Relaxed point defects in CdTe (F-43m)

Each is one defect in a periodic cell, named by the atoms that it adds and removes. Nearby atoms may have rearranged, and its site needn't be the most stable one. Unless it was free, the lattice is the bulk crystal's, which may come from another functional.

Sb in place of one Te atom (Cd27SbTe26, charge +1), relaxed in r2SCAN+rVV10:
54
Lattice="9.7801 0 -9.7801 0 9.7801 -9.7801 9.7801 9.7801 0" pbc="T T T"
Te 13.832 13.832 -17.891
Te 18.37 18.363 -17.92
Sb 11.803 11.76 -17.488
Cd 9.762 13.16 -16.15
Te 17.756 14.685 -14.97
Te 14.686 17.753 -14.989
Te 11.429 8.149 -14.61
Te 8.139 11.441 -14.602
Te 14.71 11.328 -14.421
Te 11.333 14.721 -14.405
Cd 16.257 16.28 -13.16
Cd 9.776 9.795 -13.003
Cd 16.395 9.729 -12.881
Cd 13.02 13.025 -12.913
Cd 9.72 16.403 -12.849
Te 11.196 4.9 -11.631
Te 4.891 11.202 -11.629
Te 8.091 8.097 -11.498
Te 18.041 11.469 -11.397
Te 14.704 14.691 -11.411
Te 11.498 18.038 -11.393
Te 14.665 8.105 -11.299
Te 11.377 11.376 -11.321
Te 8.104 14.67 -11.264
Cd 6.565 3.297 -9.793
Cd 9.696 6.51 -9.813
Cd 3.299 6.554 -9.793
Cd 6.494 9.718 -9.816
Cd 13.043 9.802 -9.692
Cd 9.802 13.043 -9.676
Te 11.37 8.081 -8.199
Te 8.079 11.365 -8.189
Te 14.709 11.442 -8.16
Te 8.155 4.886 -8.108
Te 4.921 8.12 -8.113
Te 11.452 14.703 -8.149
Cd 6.583 0.066 -6.55
Cd 12.821 6.311 -6.564
Cd 9.745 9.748 -6.576
Cd 6.308 12.846 -6.562
Cd 3.27 3.266 -6.527
Cd 6.551 6.525 -6.475
Cd 0.05 6.578 -6.549
Cd 3.406 9.719 -6.379
Te 11.385 11.377 -4.976
Te 4.889 4.887 -4.886
Te 8.163 8.147 -4.841
Cd 13.07 9.596 -3.562
Cd 9.593 13.066 -3.55
Cd 6.492 3.319 -3.22
Cd 3.296 6.502 -3.24
Cd 2.855 2.871 -0.688
Cd 7.119 7.146 -0.204
Cd 0.557 0.556 -0.047

Sb in place of one Te atom (Cd64SbTe63, charge -1), relaxed in r2SCAN+rVV10:
128
Lattice="-13.0402 0 13.0402 0 13.0402 13.0402 -13.0402 13.0402 0" pbc="T T T"
Cd -6.507 3.261 3.249
Cd -9.785 6.54 3.246
Cd -13.045 9.817 3.268
Cd -16.267 13.042 3.266
Te -4.89 4.893 4.888
Te -8.149 8.154 4.886
Te -11.39 11.406 4.895
Te -14.677 14.692 4.898
Cd -9.783 3.264 6.518
Cd -3.258 3.264 6.518
Cd -6.519 6.53 6.512
Cd -9.785 9.788 6.515
Cd -13.043 13.042 6.494
Te -8.146 4.896 8.141
Te -11.412 8.151 8.141
Te -4.889 8.153 8.15
Te -14.67 11.406 8.145
Te -17.929 14.668 8.142
Te -11.413 14.667 8.149
Te -8.145 11.404 8.153
Te -14.675 17.935 8.157
Cd -13.042 3.262 9.799
Cd -6.515 3.266 9.769
Cd -9.782 6.531 9.77
Cd -3.258 6.53 9.787
Cd -13.043 9.778 9.774
Cd -6.516 9.789 9.786
Cd -22.82 13.04 9.789
Cd -16.304 13.039 9.772
Cd -9.781 13.043 9.776
Cd -13.04 16.302 9.777
Te -11.386 4.897 11.386
Te -14.67 8.144 11.406
Te -8.146 8.149 11.405
Te -17.932 11.406 11.403
Te -11.41 11.402 11.41
Te -4.882 11.408 11.412
Te -21.182 14.688 11.381
Te -14.678 14.669 11.409
Te -8.144 14.664 11.413
Te -17.93 17.933 11.405
Te -11.415 17.933 11.413
Te -14.668 21.196 11.412
Cd -16.261 3.264 13.034
Cd -19.555 6.522 13.033
Cd -13.046 6.486 13.023
Cd -6.522 6.523 13.045
Cd -22.813 9.813 13.026
Cd -16.304 9.778 13.031
Cd -9.785 9.768 13.045
Cd -19.597 13.036 13.019
Cd -13.046 13.039 13.035
Cd -6.505 13.047 13.049
Cd -16.317 16.298 13.046
Cd -9.778 16.305 13.035
Cd -13.035 19.58 13.05
Cd -26.007 13.104 13.106
Cd -22.881 16.238 13.081
Cd -16.296 22.827 13.053
Te -21.186 17.936 14.638
Te -14.678 4.899 14.69
Te -17.931 8.148 14.665
Te -11.416 8.131 14.663
Te -21.181 11.399 14.682
Te -14.676 11.406 14.667
Te -8.149 11.404 14.665
Sb -24.444 14.678 14.667
Te -17.953 14.665 14.66
Te -11.413 14.667 14.666
Te -4.873 14.67 14.67
Te -14.674 17.931 14.663
Te -8.15 17.93 14.668
Te -17.93 21.187 14.667
Te -11.41 21.211 14.668
Te -14.674 24.444 14.652
Cd -22.88 13.103 16.228
Cd -26.018 16.242 16.232
Cd -16.3 6.526 16.291
Cd -19.56 9.785 16.288
Cd -13.038 9.77 16.287
Cd -16.319 13.05 16.285
Cd -9.778 13.039 16.297
Cd -19.606 16.299 16.293
Cd -13.046 16.307 16.296
Cd -22.831 19.519 16.294
Cd -16.309 19.561 16.3
Cd -19.562 22.813 16.3
Te -14.674 8.152 17.93
Te -17.932 11.407 17.928
Te -11.413 11.404 17.923
Te -21.186 14.642 17.937
Te -14.677 14.667 17.92
Te -8.147 14.671 17.922
Te -24.478 17.935 17.943
Te -17.938 17.917 17.916
Te -11.409 17.934 17.921
Te -21.2 21.177 17.916
Te -14.67 21.186 17.92
Te -17.932 24.447 17.92
Cd -22.823 16.299 19.531
Cd -19.568 19.553 19.547
Cd -13.04 6.526 19.561
Cd -16.299 9.79 19.557
Cd -9.779 9.772 19.552
Cd -19.559 13.049 19.56
Cd -13.042 13.045 19.556
Cd -6.518 13.039 19.554
Cd -16.31 16.305 19.555
Cd -13.046 19.564 19.558
Cd -16.302 22.82 19.553
Te -14.67 11.409 21.188
Te -17.927 14.664 21.19
Te -11.412 14.668 21.183
Te -21.194 17.92 21.187
Te -14.67 17.922 21.184
Te -24.451 21.188 21.189
Te -17.934 21.18 21.178
Te -21.193 24.446 21.178
Cd -13.032 9.787 22.82
Cd -16.294 13.053 22.823
Cd -19.555 16.303 22.816
Cd -22.819 19.561 22.813
Cd -16.302 19.557 22.814
Cd -19.562 22.819 22.809
Te -14.666 14.645 24.443
Te -21.191 21.185 24.447
Te -24.465 24.446 24.435
Te -17.926 17.922 24.453

Sb in place of one Te atom (Cd64SbTe63, atomic moments summing to 0.6 μB), relaxed in r2SCAN+rVV10:
128
Lattice="-13.0402 0 13.0402 0 13.0402 13.0402 -13.0402 13.0402 0" pbc="T T T"
Cd -13.043 9.8 3.267
Cd -6.518 9.78 3.261
Cd -16.282 13.042 3.251
Te -4.887 4.883 4.888
Te -8.147 8.143 4.891
Te -11.397 11.397 4.903
Te -14.633 14.684 4.854
Cd -3.245 3.26 6.506
Cd -6.518 6.522 6.518
Cd -0.002 6.526 6.522
Cd -9.775 9.778 6.524
Cd -13.032 13.043 6.509
Cd -6.516 13.041 6.524
Te -8.151 4.884 8.147
Te -11.416 8.148 8.146
Te -4.889 8.144 8.15
Te -14.675 11.415 8.142
Te -17.934 14.668 8.146
Te -8.145 11.402 8.155
Te -11.407 14.667 8.153
Te -14.669 17.923 8.151
Cd -6.536 3.261 9.792
Cd -9.776 6.536 9.767
Cd -3.261 6.521 9.781
Cd -13.041 9.788 9.773
Cd -6.517 9.783 9.782
Cd -0.006 9.771 9.77
Cd -16.301 13.042 9.783
Cd -9.777 13.041 9.781
Cd -3.268 13.041 9.772
Cd -13.035 16.301 9.783
Cd -9.778 19.558 9.778
Te -11.42 4.907 11.382
Te -8.149 8.145 11.41
Te -14.681 8.16 11.399
Te -17.942 11.416 11.409
Te -11.41 11.406 11.409
Te -4.888 11.402 11.41
Te -21.233 14.685 11.44
Te -14.673 14.67 11.412
Te -8.146 14.666 11.412
Te -17.934 17.923 11.411
Te -11.411 17.931 11.415
Te -14.673 21.181 11.41
Cd -13.049 6.532 13.023
Cd -6.521 6.525 13.04
Cd -22.81 9.797 13.036
Cd -16.308 9.788 13.038
Cd -9.782 9.78 13.041
Cd -3.264 9.775 13.04
Cd -19.585 13.044 13.045
Cd -13.042 13.041 13.04
Cd -6.511 13.044 13.042
Cd -16.305 16.3 13.048
Cd -9.779 16.302 13.038
Cd -13.034 19.571 13.049
Cd -9.863 3.295 13.093
Cd -26.04 13.065 13.062
Te -14.681 4.905 14.662
Te -17.932 8.147 14.664
Te -11.412 8.145 14.668
Te -21.186 11.401 14.687
Te -14.674 11.408 14.669
Te -8.149 11.407 14.667
Sb -24.461 14.629 14.661
Te -17.94 14.669 14.67
Te -11.411 14.667 14.669
Te -4.881 14.671 14.67
Te -21.186 17.935 14.67
Te -14.671 17.93 14.669
Te -8.152 17.928 14.669
Te -17.934 21.182 14.673
Te -11.409 21.201 14.671
Te -14.678 24.435 14.655
Cd -12.975 3.294 16.232
Cd -16.305 6.531 16.3
Cd -9.78 6.52 16.302
Cd -13.041 9.781 16.295
Cd -6.521 9.782 16.298
Cd -16.309 13.044 16.297
Cd -9.782 13.039 16.297
Cd -22.875 13.08 16.259
Cd -19.585 16.288 16.312
Cd -13.044 16.302 16.299
Cd -6.518 16.3 16.291
Cd -16.305 19.557 16.302
Cd -9.785 19.57 16.293
Te -14.67 8.145 17.929
Te -17.929 11.402 17.931
Te -11.413 11.406 17.927
Te -21.186 14.637 17.939
Te -14.673 14.666 17.927
Te -8.152 14.669 17.924
Te -24.447 17.939 17.945
Te -17.937 17.921 17.924
Te -11.412 17.93 17.924
Te -21.19 21.19 17.928
Te -14.673 21.185 17.926
Te -17.926 24.453 17.923
Cd -22.807 16.29 19.548
Cd -16.3 9.783 19.559
Cd -9.783 9.78 19.557
Cd -13.043 13.042 19.56
Cd -6.525 13.04 19.551
Cd -16.307 16.3 19.557
Cd -9.788 16.3 19.556
Cd -19.563 19.556 19.555
Cd -13.045 19.56 19.557
Cd -16.301 22.821 19.554
Te -14.673 11.403 21.187
Te -17.931 14.666 21.187
Te -11.413 14.668 21.189
Te -21.19 17.924 21.189
Te -14.675 17.926 21.184
Te -24.447 21.182 21.187
Te -17.933 21.188 21.182
Te -21.193 24.451 21.188
Cd -9.791 13.038 22.828
Cd -19.558 16.3 22.816
Cd -13.059 16.293 22.825
Cd -16.305 19.559 22.814
Cd -19.562 22.821 22.816
Te -14.681 14.641 24.435
Te -17.93 17.924 24.448
Te -21.189 21.184 24.447
Te -24.462 24.424 24.431
Cd -16.282 16.295 26.064
Cd -19.559 19.558 26.076
